Relaxed point defects in Lu3TaO7 (C2221)

Each is one defect in a periodic cell, named by the atoms that it adds and removes. Nearby atoms may have rearranged, and its site needn't be the most stable one. Unless it was free, the lattice is the bulk crystal's, which may come from another functional.

One Lu vacancy (Lu17O42Ta6, charge -3), loosely relaxed in r2SCAN:
65
Lattice="3.7185 -5.1627 -7.3057 3.7185 5.1627 -7.3057 7.4371 0 7.3057" pbc="T T T"
Lu 7.132 0.017 -10.961
Ta 11.123 -0.016 -10.95
Lu 5.428 -2.391 -9.102
O 7.47 -1.327 -9.13
O 11.193 -0.781 -9.121
O 7.394 1.456 -9.077
Lu 5.658 2.823 -9.127
O 6.23 -3.76 -7.631
O 4.996 1.361 -7.626
O 9.589 1.268 -7.496
Lu 7.728 0.007 -7.326
Ta 11.19 0.004 -7.307
O 9.589 -1.263 -7.133
O 4.959 -1.4 -7.002
O 6.228 3.746 -6.992
Lu 5.649 -2.838 -5.493
Lu 9.15 -2.756 -5.538
O 7.391 -1.466 -5.536
O 3.719 0.703 -5.478
O 11.17 0.806 -5.492
O 7.468 1.315 -5.49
Lu 5.43 2.383 -5.511
Lu 9.438 2.438 -5.46
O 3.695 -3.678 -5.218
O 3.745 3.566 -5.128
O 2.352 -1.32 -3.985
O 9.714 -1.263 -4.01
O 6.189 3.724 -3.959
O 5.271 -1.315 -3.874
O 8.965 3.918 -3.897
O 12.613 -1.253 -3.849
Ta 3.719 -0.035 -3.659
Lu 7.212 -0.027 -3.688
Ta 11.106 0.054 -3.662
O 8.893 -3.85 -3.473
O 5.304 1.22 -3.453
O 12.629 1.301 -3.4
O 9.739 1.369 -3.365
O 6.015 -3.904 -3.307
O 2.484 1.37 -3.299
O 11.168 -3.542 -2.173
O 11.143 3.689 -2.061
Lu 9.427 -2.37 -1.913
O 7.409 -1.343 -1.886
O 7.472 1.439 -1.875
Lu 5.731 2.721 -1.87
Lu 5.427 -2.414 -1.796
O 3.739 -0.767 -1.83
O 11.095 -0.676 -1.843
Lu 9.205 2.786 -1.743
O 8.681 -3.773 -0.421
O 5.321 1.262 -0.234
O 9.589 1.304 -0.159
Ta 3.75 -0.009 -0.001
Lu 7.438 0.003 0.003
Ta 11.095 0.004 -0.005
O 5.331 -1.26 0.218
O 9.563 -1.272 0.163
O 8.681 3.792 0.434
Lu 9.196 -2.764 1.748
O 3.697 0.729 1.826
O 7.412 1.342 1.85
O 7.458 -1.445 1.851
Lu 9.437 2.391 1.928
Lu 7.152 0.001 3.674

One Lu vacancy (Lu17O42Ta6, charge -2, atomic moments summing to 0.9 μB), loosely relaxed in r2SCAN:
65
Lattice="3.7185 -5.1627 -7.3057 3.7185 5.1627 -7.3057 7.4371 0 7.3057" pbc="T T T"
Ta 11.12 -0.013 -10.952
Lu 7.134 0.061 -10.929
Lu 5.448 -2.377 -9.097
O 7.464 -1.327 -9.133
O 11.192 -0.782 -9.124
O 7.392 1.459 -9.077
Lu 5.653 2.827 -9.119
O 6.239 -3.752 -7.635
O 5.005 1.361 -7.619
O 9.584 1.264 -7.497
Lu 7.723 0 -7.322
Ta 11.188 0.003 -7.309
O 9.586 -1.266 -7.136
O 4.967 -1.397 -7.004
O 6.214 3.757 -6.975
Lu 5.657 -2.834 -5.497
Lu 9.149 -2.754 -5.538
O 7.394 -1.46 -5.528
O 3.715 0.713 -5.477
O 11.171 0.804 -5.493
O 7.458 1.321 -5.489
Lu 5.45 2.369 -5.51
Lu 9.432 2.424 -5.464
O 3.694 -3.68 -5.224
O 3.735 3.568 -5.107
O 2.356 -1.325 -3.992
O 9.722 -1.271 -4.005
O 6.184 3.724 -3.964
O 5.268 -1.313 -3.875
O 12.631 -1.256 -3.856
O 8.96 3.911 -3.908
Ta 3.721 -0.037 -3.66
Lu 7.211 -0.031 -3.69
Ta 11.105 0.053 -3.663
O 8.905 -3.858 -3.463
O 5.297 1.222 -3.449
O 12.629 1.305 -3.397
O 9.737 1.362 -3.365
O 6.006 -3.905 -3.311
O 2.47 1.378 -3.308
O 11.186 -3.544 -2.182
O 11.142 3.691 -2.064
Lu 9.419 -2.365 -1.909
O 7.417 -1.347 -1.89
O 7.471 1.441 -1.878
Lu 5.729 2.723 -1.868
Lu 5.428 -2.412 -1.795
O 3.73 -0.765 -1.827
O 11.105 -0.686 -1.844
Lu 9.201 2.787 -1.747
O 8.689 -3.776 -0.423
O 5.332 1.255 -0.231
O 9.59 1.304 -0.167
Ta 3.752 -0.003 0.001
Lu 7.429 0.001 -0.012
Ta 11.097 0.004 -0.005
O 5.328 -1.265 0.221
O 9.561 -1.27 0.168
O 8.677 3.787 0.433
Lu 9.199 -2.772 1.745
O 7.458 -1.443 1.85
O 3.704 0.738 1.828
O 7.422 1.336 1.852
Lu 9.409 2.375 1.915
Lu 7.142 -0.011 3.67

One Ta vacancy (Lu18O42Ta5, charge -5), loosely relaxed in r2SCAN:
65
Lattice="3.7185 -5.1627 -7.3057 3.7185 5.1627 -7.3057 7.4371 0 7.3057" pbc="T T T"
Lu 7.166 -0.014 -10.929
O 11.166 -0.754 -9.167
O 7.45 -1.39 -9.104
O 7.421 1.413 -9.093
Lu 5.736 2.811 -9.124
Lu 5.413 -2.443 -8.979
O 5.002 1.272 -7.717
O 9.582 1.226 -7.539
O 5.674 -3.775 -7.412
Ta 11.153 -0.006 -7.37
Lu 7.714 0 -7.324
O 5.67 3.745 -7.183
O 9.579 -1.223 -7.103
O 5.03 -1.278 -6.916
Lu 9.14 -2.833 -5.604
Lu 5.401 2.425 -5.602
Lu 5.721 -2.816 -5.484
O 7.429 -1.425 -5.54
O 11.147 0.77 -5.499
O 7.441 1.379 -5.539
Lu 9.475 2.489 -5.522
O 3.689 -3.854 -5.419
O 3.685 0.757 -5.435
O 3.666 3.709 -5.384
O 2.463 -1.387 -3.992
O 9.792 -1.296 -4.033
O 6.067 3.795 -4.023
O 5.278 -1.268 -3.873
O 8.921 3.899 -3.905
O 12.686 -1.287 -3.815
Lu 7.122 -0.012 -3.746
Ta 11.153 0.007 -3.651
O 12.742 1.25 -3.47
O 8.916 -3.868 -3.428
Ta 3.71 -0.049 -3.437
O 5.228 1.266 -3.426
O 5.995 -3.878 -3.336
O 2.351 1.325 -3.265
O 9.983 1.432 -3.258
O 7.536 1.473 -2.139
O 7.464 -1.315 -1.992
O 11.1 -3.695 -1.875
Lu 9.402 -2.341 -1.902
Lu 5.432 -2.335 -1.751
O 3.743 -0.855 -1.764
O 11.11 -0.759 -1.817
Lu 5.771 2.701 -1.84
Lu 9.163 2.783 -1.771
O 11.119 3.855 -1.848
O 8.731 -3.786 -0.362
O 9.577 1.325 -0.171
O 5.713 1.383 -0.201
Lu 0.398 -0.011 0.02
Lu 7.32 0.007 -0.012
Ta 11.082 0.01 0.069
O 5.711 -1.375 0.156
O 9.585 -1.309 0.19
O 8.716 3.803 0.389
Lu 9.172 -2.77 1.794
O 3.727 0.848 1.777
Lu 9.411 2.334 1.943
O 7.45 1.336 1.97
O 7.514 -1.461 2.088
Ta 3.648 0.036 3.444
Lu 7.082 0.028 3.707

One Ta vacancy (Lu18O42Ta5, charge -4, atomic moments summing to 0.9 μB), loosely relaxed in r2SCAN:
65
Lattice="3.7185 -5.1627 -7.3057 3.7185 5.1627 -7.3057 7.4371 0 7.3057" pbc="T T T"
Lu 7.18 -0.011 -10.932
O 11.163 -0.747 -9.171
O 7.45 -1.391 -9.106
O 7.42 1.41 -9.093
Lu 5.734 2.803 -9.146
Lu 5.422 -2.427 -9.017
O 5.008 1.304 -7.685
O 9.585 1.241 -7.525
O 5.675 -3.809 -7.419
Ta 11.156 -0.005 -7.372
Lu 7.713 -0.001 -7.32
O 5.669 3.773 -7.178
O 9.583 -1.239 -7.115
O 5.037 -1.309 -6.947
Lu 9.136 -2.827 -5.592
Lu 5.403 2.409 -5.568
Lu 5.721 -2.81 -5.466
O 7.427 -1.421 -5.534
O 11.146 0.766 -5.5
O 7.44 1.385 -5.53
Lu 9.47 2.479 -5.5
O 3.694 -3.851 -5.432
O 3.695 0.742 -5.433
O 3.67 3.706 -5.409
O 2.458 -1.39 -3.992
O 9.791 -1.296 -4.026
O 6.056 3.802 -4.012
O 5.281 -1.269 -3.865
O 8.921 3.903 -3.906
O 12.695 -1.294 -3.809
Lu 7.133 -0.016 -3.735
Ta 11.154 0.009 -3.655
O 12.747 1.248 -3.476
O 8.922 -3.866 -3.431
Ta 3.708 -0.056 -3.438
O 5.229 1.269 -3.434
O 5.992 -3.873 -3.337
O 2.344 1.315 -3.272
O 9.973 1.432 -3.272
O 7.529 1.47 -2.109
O 7.464 -1.319 -1.972
O 11.108 -3.694 -1.856
Lu 9.406 -2.338 -1.896
Lu 5.766 2.713 -1.857
Lu 5.428 -2.339 -1.755
O 3.732 -0.862 -1.759
O 11.121 -0.748 -1.818
Lu 9.163 2.783 -1.772
O 11.122 3.853 -1.847
O 8.741 -3.791 -0.359
O 9.589 1.321 -0.174
O 5.688 1.358 -0.204
Lu 0.336 -0.013 0.018
Lu 7.345 0.008 -0.008
Ta 11.089 0.008 0.068
O 5.688 -1.345 0.164
O 9.595 -1.304 0.193
O 8.722 3.804 0.382
Lu 9.172 -2.773 1.788
O 3.715 0.856 1.774
Lu 9.413 2.33 1.934
O 7.447 1.338 1.956
O 7.511 -1.456 2.06
Ta 3.651 0.043 3.448
Lu 7.09 0.03 3.7

One interstitial O atom (Lu18O43Ta6, charge -2), loosely relaxed in r2SCAN:
67
Lattice="3.7185 -5.1627 -7.3057 3.7185 5.1627 -7.3057 7.4371 0 7.3057" pbc="T T T"
Lu 7.274 -0.062 -10.97
O 11.112 -0.723 -9.2
O 7.458 1.463 -9.183
Lu 5.714 2.767 -9.233
Lu 5.425 -2.38 -9.045
O 7.345 -1.328 -9.049
O 5.105 1.307 -7.646
O 5.906 -3.915 -7.496
O 9.583 1.326 -7.494
Ta 11.138 0.031 -7.386
Lu 7.67 0.045 -7.307
O 5.788 3.897 -7.307
O 9.56 -1.228 -7.156
O 4.977 -1.375 -6.971
Lu 9.144 -2.714 -5.572
O 3.68 3.707 -5.595
O 7.424 -4.097 -5.492
O 3.713 -3.836 -5.485
O 7.422 -1.357 -5.489
O 3.688 0.739 -5.466
O 11.145 0.741 -5.519
O 7.419 1.309 -5.496
Lu 5.532 2.569 -5.519
Lu 9.304 2.571 -5.48
O 7.416 3.893 -5.499
Lu 5.697 -2.715 -5.417
O 2.446 -1.359 -4.006
O 9.877 -1.389 -4.013
O 12.723 -1.261 -3.843
O 5.281 -1.228 -3.831
Ta 7.377 5.076 -3.842
Lu 7.174 0.047 -3.677
Ta 11.134 0.034 -3.688
O 9.039 3.884 -3.686
O 5.646 4.011 -3.747
Ta 3.707 0.033 -3.601
O 8.927 -3.925 -3.48
O 5.262 1.324 -3.497
O 12.657 1.3 -3.488
O 6.133 -3.797 -3.384
O 9.724 1.292 -3.335
O 2.352 1.355 -3.306
Lu 5.49 -2.384 -1.853
Lu 9.424 -2.388 -1.938
O 7.502 -1.336 -1.938
O 11.145 -3.725 -1.845
O 3.726 -0.728 -1.787
O 11.141 -0.725 -1.839
O 7.377 1.458 -1.792
Lu 5.631 2.776 -1.831
Lu 9.121 2.759 -1.754
O 11.133 3.81 -1.841
O 8.794 -3.823 -0.363
O 4.967 1.375 -0.305
O 9.617 1.297 -0.189
Lu 0.271 0.026 -0.055
Lu 7.579 -0.068 -0.011
Ta 11.144 0.034 0.006
O 5.478 -1.142 0.064
O 9.558 -1.266 0.166
Ta 3.739 -0.083 0.154
O 8.665 3.794 0.331
Lu 9.153 -2.774 1.756
O 7.405 1.323 1.807
O 7.437 -1.457 1.916
Lu 9.406 2.388 1.878
Lu 7.12 0.019 3.68

One interstitial Lu atom (Lu19O42Ta6, charge +3), loosely relaxed in r2SCAN:
67
Lattice="3.7185 -5.1627 -7.3057 3.7185 5.1627 -7.3057 7.4371 0 7.3057" pbc="T T T"
Lu 6.877 0.134 -10.684
O 7.42 -1.323 -9.129
O 11.185 -0.798 -9.11
O 7.384 1.47 -9.053
Lu 5.462 -2.47 -9
Lu 5.646 2.831 -9.028
O 5.002 1.322 -7.606
O 9.692 1.269 -7.586
O 5.74 -4.097 -7.332
Lu 7.803 -0.046 -7.32
Ta 11.165 -0.019 -7.264
O 5.042 -1.348 -7.059
O 9.715 -1.299 -7.079
O 6.222 3.679 -6.916
Lu 9.189 -2.81 -5.544
Lu 5.721 -2.528 -5.48
O 7.473 -1.453 -5.524
O 3.664 0.608 -5.474
O 11.169 0.814 -5.485
O 7.534 1.253 -5.545
Lu 5.523 2.039 -5.545
Lu 9.412 2.437 -5.499
O 3.6 -3.957 -5.41
Lu 5.332 4.981 -5.428
O 3.862 3.548 -5.282
O 6.38 3.63 -4.082
O 9.725 -1.329 -4.012
O 2.141 -1.215 -3.879
O 12.603 -1.24 -3.875
O 5.155 -1.354 -3.849
O 9.12 3.894 -3.83
Ta 11.059 -0.004 -3.672
O 5.912 -4.09 -3.562
Ta 3.681 -0.007 -3.63
Lu 7.434 0.064 -3.596
O 8.931 -3.821 -3.455
O 5.313 1.172 -3.479
O 9.555 1.242 -3.406
O 2.466 1.414 -3.286
O 12.503 1.37 -3.322
O 11.144 -3.689 -1.957
Lu 5.707 2.759 -2
Lu 5.47 -2.459 -1.899
Lu 9.42 -2.332 -1.924
O 7.452 -1.387 -1.916
O 11.09 -0.743 -1.855
O 3.683 -0.832 -1.83
Lu 9.152 2.692 -1.779
O 11.098 3.841 -1.773
O 7.382 1.417 -1.742
O 8.868 -3.86 -0.387
O 4.862 1.52 -0.409
Lu 10.772 -4.954 -0.275
O 9.594 1.279 -0.181
Ta 3.887 -0.036 -0.078
Lu 7.629 -0.092 0
Ta 11.079 -0.004 -0.042
O 5.393 -1.196 0.138
O 9.579 -1.318 0.186
O 8.972 3.94 0.324
O 7.436 -1.463 1.806
O 3.86 0.563 1.81
O 7.457 1.318 1.815
Lu 9.144 -2.711 1.853
Lu 9.447 2.407 1.898
Lu 7.406 -0.1 3.577
Ta 3.92 -0.036 3.733

One interstitial Ta atom (Lu18O42Ta7, charge +5), loosely relaxed in r2SCAN:
67
Lattice="3.7185 -5.1627 -7.3057 3.7185 5.1627 -7.3057 7.4371 0 7.3057" pbc="T T T"
Lu 7.016 0.23 -10.619
Lu 5.412 -2.378 -9.185
O 11.126 -0.77 -9.154
O 7.416 -1.307 -9.137
O 7.463 1.544 -9.009
Lu 5.679 2.817 -9.001
O 5.171 1.234 -7.572
O 9.742 1.328 -7.596
Lu 7.828 0.009 -7.319
Ta 11.18 0.02 -7.3
O 5.584 -4.286 -7.192
O 4.979 -1.485 -7.121
O 9.729 -1.251 -7.053
O 6.26 3.685 -6.8
O 3.651 -4.151 -5.514
Lu 9.186 -2.702 -5.488
Lu 5.758 -2.524 -5.499
O 7.449 -1.358 -5.52
O 3.722 0.634 -5.483
O 11.232 0.822 -5.507
O 7.646 1.306 -5.517
Lu 5.623 1.958 -5.512
Lu 9.517 2.48 -5.496
Ta 5.306 4.922 -5.482
O 3.975 3.589 -5.426
O 6.308 3.661 -4.175
O 9.693 -1.211 -3.97
O 2.221 -1.287 -3.898
O 12.676 -1.212 -3.906
O 9.178 4.082 -3.872
O 5.578 -4.309 -3.807
O 5.011 -1.488 -3.85
Ta 3.717 -0.027 -3.654
Ta 11.149 0.056 -3.687
Lu 7.68 0.116 -3.598
O 8.396 -3.527 -3.385
O 5.311 1.14 -3.44
O 2.31 1.317 -3.391
O 9.675 1.36 -3.428
O 12.579 1.383 -3.312
O 11.076 -3.646 -2.091
Lu 5.708 2.753 -1.969
Lu 5.516 -2.358 -1.851
Lu 9.386 -2.27 -1.899
O 7.444 -1.255 -1.872
O 11.14 -0.702 -1.884
O 3.629 -0.736 -1.79
O 7.442 1.497 -1.761
Lu 9.209 2.748 -1.777
O 11.182 3.859 -1.819
Lu 10.753 -4.91 -0.4
O 8.867 -3.797 -0.388
O 4.833 1.579 -0.342
O 9.682 1.314 -0.208
Ta 3.935 -0.016 -0.053
Lu 7.687 -0.006 -0.001
Ta 11.146 -0.017 -0.045
O 9.615 -1.27 0.173
O 5.417 -1.149 0.156
O 9.002 3.963 0.247
Lu 9.21 -2.718 1.791
O 7.53 -1.433 1.786
O 3.699 0.622 1.809
O 7.461 1.396 1.822
Lu 9.448 2.429 1.829
Lu 7.718 -0.075 3.553
Ta 3.929 -0.044 3.697

One interstitial Ta atom (Lu18O42Ta7, charge +4, atomic moments summing to 0.8 μB), loosely relaxed in r2SCAN:
67
Lattice="3.7185 -5.1627 -7.3057 3.7185 5.1627 -7.3057 7.4371 0 7.3057" pbc="T T T"
Lu 7.027 0.193 -10.659
Lu 5.419 -2.417 -9.146
O 7.415 -1.324 -9.133
O 11.159 -0.765 -9.144
O 7.453 1.518 -9.026
Lu 5.694 2.813 -9.013
O 5.156 1.248 -7.574
O 9.739 1.328 -7.599
Lu 7.807 0.002 -7.315
Ta 11.181 0.022 -7.3
O 4.961 -1.479 -7.106
O 9.724 -1.242 -7.051
O 6.281 3.688 -6.829
O 3.68 -4.079 -5.512
Lu 9.165 -2.704 -5.492
Lu 5.734 -2.6 -5.506
O 7.433 -1.374 -5.53
O 3.708 0.655 -5.485
O 11.224 0.818 -5.501
O 7.618 1.308 -5.52
Lu 5.587 2.008 -5.51
Lu 9.493 2.495 -5.499
Ta 5.373 4.916 -5.483
O 3.909 3.638 -5.373
O 6.324 3.638 -4.147
O 9.681 -1.21 -3.968
O 5.025 -1.476 -3.879
O 2.214 -1.288 -3.893
O 12.652 -1.231 -3.885
O 9.151 4.076 -3.885
O 5.638 -4.305 -3.711
Ta 3.727 -0.037 -3.665
Ta 11.142 0.052 -3.684
Lu 7.661 0.099 -3.618
O 8.439 -3.532 -3.366
O 5.298 1.151 -3.44
O 2.307 1.303 -3.379
O 9.668 1.356 -3.428
O 12.588 1.368 -3.322
O 11.069 -3.656 -2.068
Lu 5.725 2.772 -1.989
Lu 5.506 -2.381 -1.876
Lu 9.391 -2.269 -1.88
O 7.435 -1.265 -1.875
O 11.129 -0.701 -1.876
O 3.68 -0.768 -1.813
O 7.443 1.493 -1.778
Lu 9.204 2.754 -1.785
O 11.183 3.851 -1.814
Lu 10.782 -4.928 -0.352
O 8.884 -3.799 -0.361
O 4.902 1.567 -0.366
O 9.67 1.318 -0.209
Ta 3.922 0.019 -0.088
Lu 7.662 -0.004 -0.002
Ta 11.141 -0.014 -0.04
O 1.944 0.9 -0.017
O 9.597 -1.257 0.181
O 5.395 -1.151 0.164
O 8.994 3.959 0.257
Lu 9.21 -2.724 1.793
O 7.521 -1.436 1.792
O 3.721 0.691 1.794
O 7.45 1.391 1.828
Lu 9.456 2.435 1.841
Lu 7.704 -0.074 3.561
Ta 3.904 -0.014 3.7

O in place of one Lu atom (Lu17O43Ta6, charge +1), loosely relaxed in r2SCAN:
66
Lattice="3.7185 -5.1627 -7.3057 3.7185 5.1627 -7.3057 7.4371 0 7.3057" pbc="T T T"
Lu 7.252 -0.125 -11.123
O 11.118 -0.628 -9.265
Lu 5.459 -2.357 -9.157
O 7.665 1.498 -9.23
Lu 5.73 2.83 -9.173
O 7.432 -1.254 -9.124
O 5.332 1.293 -7.632
O 5.908 -3.839 -7.539
Ta 11.116 0.055 -7.417
Ta 3.823 0.037 -7.296
O 9.476 1.187 -7.304
O 5.782 3.927 -7.177
O 5.284 -1.252 -7.07
O 9.595 -1.335 -7.136
Lu 7.562 -0.111 -7.116
O 3.715 3.717 -5.565
O 3.702 -3.809 -5.547
Lu 9.197 -2.788 -5.513
Lu 5.618 -2.648 -5.492
O 11.259 0.725 -5.505
O 3.768 0.81 -5.481
Lu 5.502 2.46 -5.547
O 7.193 -4.136 -5.398
O 7.476 -1.423 -5.361
Lu 9.43 2.308 -5.366
O 7.384 1.282 -5.344
O 10.039 -1.455 -4.03
O 5.109 -1.174 -4.037
O 2.17 -1.253 -3.926
O 12.795 -1.281 -3.877
O 5.978 3.937 -3.938
Ta 11.223 0.002 -3.679
O 9.255 3.846 -3.689
Ta 3.69 0.025 -3.582
O 8.826 -3.896 -3.495
Lu 7.011 -0.021 -3.549
O 2.187 1.305 -3.42
O 12.827 1.253 -3.417
O 5.614 -3.853 -3.322
O 9.869 1.311 -3.335
O 5.118 1.353 -3.339
O 5.199 -3.216 -2.207
O 11.159 -3.743 -1.862
Lu 9.434 -2.404 -1.949
O 7.682 -1.186 -1.868
O 7.448 1.538 -1.86
O 11.218 -0.732 -1.829
Lu 5.715 2.821 -1.831
O 11.239 3.787 -1.819
O 3.687 -0.661 -1.748
Lu 9.216 2.783 -1.744
O 8.737 -3.763 -0.376
O 5.215 1.098 -0.207
O 9.724 1.282 -0.25
Lu 0.208 0.006 -0.054
Lu 7.765 0.03 -0.077
Ta 3.626 0.053 0.094
O 9.804 -1.276 0.266
O 8.747 3.849 0.252
O 4.326 -1.175 1.458
O 7.374 -1.473 1.615
Lu 9.152 -2.754 1.753
O 7.479 1.312 1.809
Lu 9.42 2.412 1.823
Ta 3.977 -0.257 3.351
Lu 7.548 -0.035 3.604

O in place of one Lu atom (Lu17O43Ta6, charge -1), loosely relaxed in r2SCAN:
66
Lattice="3.7185 -5.1627 -7.3057 3.7185 5.1627 -7.3057 7.4371 0 7.3057" pbc="T T T"
Lu 7.299 0.035 -11.036
O 7.464 -1.34 -9.159
Lu 5.772 2.849 -9.184
Lu 5.479 -2.405 -9.145
O 11.016 -0.575 -9.139
O 7.604 1.449 -8.869
O 8.946 1.985 -8.621
O 5.143 1.356 -7.697
O 5.909 -3.847 -7.494
O 9.397 1.294 -7.395
Ta 3.81 0.016 -7.303
Ta 11.194 -0.014 -7.304
O 5.829 3.925 -7.155
O 9.608 -1.262 -7.061
Lu 7.513 -0.228 -7.115
O 5.315 -1.218 -7.036
O 3.617 -3.784 -5.615
Lu 5.519 2.397 -5.6
O 7.455 -4.283 -5.492
Lu 9.218 -2.816 -5.506
O 3.784 0.809 -5.501
O 11.099 0.785 -5.49
Lu 5.662 -2.827 -5.445
O 7.392 1.18 -5.39
O 3.81 3.745 -5.407
O 7.455 -1.54 -5.331
Lu 9.347 2.394 -5.283
O 5.089 -1.247 -4.088
O 9.967 -1.378 -4.024
O 2.179 -1.256 -3.951
O 6.434 3.534 -4.025
O 12.754 -1.248 -3.887
O 5.677 -4.269 -3.69
Ta 3.683 -0.02 -3.652
O 9.067 3.933 -3.724
Lu 6.984 -0.105 -3.58
Ta 11.218 -0.003 -3.649
O 8.92 -3.871 -3.453
O 12.831 1.277 -3.439
O 2.277 1.36 -3.434
O 5.158 1.266 -3.339
O 9.948 1.375 -3.249
Lu 9.439 -2.382 -1.919
O 7.69 -1.164 -1.861
Lu 5.736 2.766 -1.862
O 11.166 -3.741 -1.816
O 11.212 -0.769 -1.823
O 3.649 -0.649 -1.833
O 7.487 1.544 -1.817
Lu 9.226 2.796 -1.787
O 11.231 3.821 -1.829
O 8.63 -3.721 -0.361
O 5.229 1.233 -0.301
O 9.703 1.3 -0.216
Lu 7.768 0.047 -0.072
Lu 0.302 0.029 -0.043
Ta 3.767 -0.011 -0.002
O 9.747 -1.264 0.26
O 8.864 3.902 0.279
O 4.692 -1.368 0.77
O 7.355 -1.434 1.716
Lu 9.106 -2.721 1.77
O 7.51 1.364 1.823
Lu 9.493 2.406 1.884
Ta 3.658 -0.006 3.571
Lu 7.291 -0.014 3.626

O in place of one Lu atom (Lu17O43Ta6, charge -3), loosely relaxed in r2SCAN:
66
Lattice="3.7185 -5.1627 -7.3057 3.7185 5.1627 -7.3057 7.4371 0 7.3057" pbc="T T T"
Lu 7.049 -0.159 -10.879
Lu 5.389 -2.456 -9.124
O 7.456 -1.399 -9.138
O 11.2 -0.819 -9.145
O 7.411 1.388 -9.144
Lu 5.673 2.781 -9.148
O 5.087 1.34 -7.617
O 9.517 1.229 -7.474
Lu 7.637 -0.039 -7.325
Ta 11.14 -0.016 -7.338
O 9.555 -1.29 -7.171
O 5.12 -1.321 -7.082
O 6.245 3.729 -6.995
O 3.689 -3.753 -6.323
Lu 5.697 -2.818 -5.589
Lu 9.18 -2.79 -5.551
O 7.419 -1.503 -5.532
O 3.743 0.665 -5.498
O 11.18 0.774 -5.509
O 7.443 1.289 -5.484
Lu 5.434 2.373 -5.513
Lu 9.433 2.393 -5.472
O 3.733 3.554 -5.134
O 3.787 -3.573 -4.82
O 2.34 -1.346 -4.01
O 9.696 -1.291 -4.02
O 6.181 3.732 -3.97
O 5.278 -1.319 -3.919
O 12.577 -1.324 -3.863
O 8.996 3.895 -3.917
Ta 3.713 -0.065 -3.682
Lu 7.207 -0.046 -3.69
Ta 11.087 0.028 -3.683
Ta 7.436 5.132 -3.668
O 8.956 -3.886 -3.536
O 5.279 1.21 -3.442
O 12.614 1.24 -3.392
O 2.429 1.315 -3.351
O 9.724 1.339 -3.394
O 6.165 -3.861 -3.268
O 11.135 -3.602 -2.141
O 11.173 3.65 -2.091
Lu 9.407 -2.394 -1.937
O 7.397 -1.355 -1.899
O 3.746 -0.819 -1.854
O 11.087 -0.717 -1.863
O 7.492 1.416 -1.875
Lu 5.752 2.694 -1.875
Lu 5.431 -2.461 -1.813
Lu 9.217 2.79 -1.777
O 8.553 -3.746 -0.486
O 2.597 1.391 -0.405
O 5.366 1.215 -0.232
O 9.736 1.378 -0.214
Lu 7.359 -0.066 -0.012
Ta 3.766 -0.041 -0.026
Ta 11.132 0.006 -0.042
O 5.352 -1.289 0.194
O 9.6 -1.247 0.163
O 8.646 3.79 0.427
Lu 9.206 -2.783 1.7
O 7.462 -1.5 1.796
O 3.685 0.712 1.795
O 7.445 1.297 1.813
Lu 9.437 2.36 1.867
Lu 7.206 -0.026 3.66

O in place of one Lu atom (Lu17O43Ta6, charge -5), loosely relaxed in r2SCAN:
66
Lattice="3.7185 -5.1627 -7.3057 3.7185 5.1627 -7.3057 7.4371 0 7.3057" pbc="T T T"
Lu 7.276 0.188 -10.815
Lu 5.427 -2.345 -9.103
O 7.459 -1.399 -9.126
Lu 5.765 2.826 -9.116
O 7.246 1.299 -8.94
O 4.868 1.502 -7.64
Ta 11.113 0.166 -7.496
O 5.813 -3.819 -7.443
Lu 3.807 -5.076 -7.287
Ta 3.733 0.028 -7.309
Lu 7.694 -0.021 -7.253
O 9.614 -1.29 -7.173
O 9.502 1.195 -7.167
O 5.799 3.942 -7.102
O 5.22 -1.179 -7.027
Lu 9.208 -2.791 -5.605
O 3.666 -3.7 -5.46
O 3.658 0.802 -5.483
O 11.266 0.752 -5.51
Lu 5.423 2.481 -5.487
O 3.706 3.797 -5.478
O 7.411 -4.316 -5.419
Lu 5.676 -2.788 -5.425
O 7.468 -1.49 -5.352
O 7.309 1.267 -5.408
Lu 9.337 2.375 -5.319
O 10.024 -1.382 -4.162
O 5.064 -1.201 -4.065
O 6.252 3.716 -3.952
O 2.118 -1.191 -3.914
O 12.776 -1.186 -3.794
O 8.989 3.946 -3.759
O 9.101 -3.884 -3.659
Ta 11.181 0.011 -3.705
O 5.64 -4.144 -3.647
Lu 6.98 -0.076 -3.622
Ta 3.62 0.019 -3.622
Ta 7.37 -5.007 -3.468
O 5.152 1.288 -3.415
O 12.704 1.383 -3.445
O 2.337 1.464 -3.39
O 9.831 1.344 -3.322
O 11.185 -3.718 -1.917
Lu 9.297 -2.605 -1.864
O 7.745 -1.151 -1.931
O 7.416 1.421 -1.854
Lu 5.704 2.73 -1.873
O 7.448 -3.869 -1.829
O 11.133 -0.73 -1.829
O 3.592 -0.576 -1.795
Lu 9.138 2.781 -1.768
O 11.123 3.848 -1.802
O 7.388 4.139 -1.817
O 5.135 1.24 -0.296
O 9.577 1.278 -0.215
O 9.167 -3.95 -0.09
Lu 7.754 0.011 -0.101
Ta 3.681 -0.01 0.095
O 9.658 -1.27 0.26
O 8.723 3.848 0.283
O 4.733 -1.377 0.673
O 7.342 -1.474 1.714
Lu 9.129 -2.762 1.826
O 7.501 1.314 1.778
Lu 9.404 2.5 1.857
Lu 7.216 -0.058 3.586
